Relaxed surfaces of Zr5AlSn2 (I4/mcm)

Miller indices refer to the conventional cell with roughly a = 11.1 Å, c = 5.5 Å. A slab's termination, or an adsorbate's site, needn't be the most stable one. Unless it was free, the lattice is the bulk crystal's, which may come from another functional.

A (301) slab (16 Al, 32 Sn and 80 Zr atoms), relaxed in PBEsol:
128
Lattice="11.1431 0 0 0 19.7888 0 0 0 27.3973" pbc="T T F"
Zr 5.868 7.229 7.62
Al 11.067 7.36 7.607
Zr 8.649 6.008 7.741
Zr 8.601 8.998 7.756
Zr 4.461 2.353 8.13
Zr 10.171 12.384 8.178
Sn 1.637 1.96 8.318
Sn 3.764 5.333 8.253
Sn 7.395 11.856 8.28
Sn 9.518 15.417 8.323
Zr 0.834 4.875 8.846
Zr 2.429 8.016 9.026
Zr 5.546 9.612 9.03
Al 0.059 9.704 9.012
Zr 6.657 14.762 9.012
Zr 10.948 19.325 9.045
Al 5.618 19.575 9.026
Zr 7.92 17.904 9.136
Zr 8.045 1.381 9.2
Zr 2.44 11.401 9.206
Zr 6.382 4.523 9.475
Zr 0.876 14.402 9.557
Sn 3.775 14.14 9.766
Sn 9.256 4.181 9.912
Sn 1.817 17.461 9.865
Sn 7.39 7.571 9.988
Zr 10.31 7.19 10.32
Zr 4.794 17.031 10.321
Zr 3.143 0.339 10.361
Zr 8.794 10.316 10.531
Al 5.568 1.976 10.64
Zr 11.074 1.963 10.637
Zr 3.169 3.615 10.637
Zr 5.584 11.864 10.596
Al 0.046 11.902 10.702
Zr 8.805 13.537 10.709
Zr 4.723 6.759 10.93
Zr 10.31 16.642 11.008
Sn 3.739 9.735 11.316
Sn 1.837 6.413 11.411
Sn 9.299 19.605 11.382
Sn 7.43 16.324 11.523
Zr 0.851 9.421 11.827
Zr 6.408 19.299 11.83
Zr 7.963 2.598 12.08
Zr 11.139 4.24 12.138
Zr 2.452 12.558 12.052
Zr 5.565 14.159 12.098
Al 5.571 4.252 12.182
Al 0.028 14.155 12.242
Zr 2.43 15.798 12.207
Zr 7.998 5.842 12.257
Zr 6.432 9.037 12.457
Zr 0.838 18.921 12.455
Sn 1.835 2.075 12.858
Sn 7.393 12.005 12.917
Sn 3.728 18.623 12.913
Sn 9.324 8.68 12.973
Zr 4.716 1.776 13.392
Zr 10.276 11.663 13.415
Zr 3.16 4.886 13.599
Al 5.584 6.516 13.67
Zr 11.101 6.477 13.681
Zr 3.185 8.142 13.715
Zr 8.757 14.784 13.682
Al 0.012 16.411 13.727
Zr 5.53 16.45 13.717
Zr 8.732 18.04 13.798
Zr 10.288 1.361 14.005
Zr 4.705 11.263 13.982
Sn 3.753 14.246 14.425
Sn 7.406 1.063 14.54
Sn 9.3 4.304 14.484
Sn 1.821 10.921 14.48
Zr 6.41 4.005 14.943
Zr 0.861 13.889 14.94
Zr 2.427 17.084 15.14
Zr 8.001 7.128 15.19
Al 5.599 8.772 15.155
Al -0.001 18.675 15.215
Zr 2.391 0.54 15.317
Zr 11.137 8.768 15.299
Zr 8.023 10.369 15.346
Zr 5.567 18.686 15.259
Zr 0.836 3.627 15.567
Zr 6.422 13.505 15.57
Sn 1.859 6.602 15.874
Sn 3.727 3.321 16.015
Sn 7.409 16.513 15.986
Sn 9.311 13.191 16.082
Zr 4.738 6.284 16.389
Zr 10.295 16.167 16.468
Zr 3.234 9.389 16.688
Al 5.618 11.024 16.695
Zr 5.502 1.174 16.761
Al 11.139 1.162 16.758
Zr 0.013 11.062 16.801
Zr 8.74 19.312 16.76
Zr 3.223 12.61 16.866
Zr 8.715 2.798 17.036
Zr 10.366 5.895 17.076
Zr 4.739 15.736 17.077
Sn 1.818 15.355 17.409
Sn 7.389 5.465 17.532
Sn 3.684 18.746 17.486
Sn 9.346 8.786 17.632
Zr 6.447 8.524 17.841
Zr 0.81 18.403 17.922
Zr 2.474 1.756 18.198
Zr 8.011 11.525 18.191
Zr 2.348 5.022 18.261
Al 0.046 3.351 18.371
Zr 5.377 3.602 18.352
Zr 1.085 8.164 18.386
Al 5.631 13.223 18.385
Zr 11.118 13.314 18.367
Zr 8.001 14.91 18.371
Zr 6.406 18.051 18.551
Sn 7.208 1.177 19.079
Sn 3.947 7.509 19.074
Sn 1.823 11.07 19.117
Sn 9.335 17.593 19.144
Zr 4.599 10.542 19.219
Zr 10.032 0.784 19.267
Zr 3.029 13.929 19.642
Zr 3.078 16.919 19.656
Al 5.496 15.566 19.79
Zr 0.297 15.698 19.777
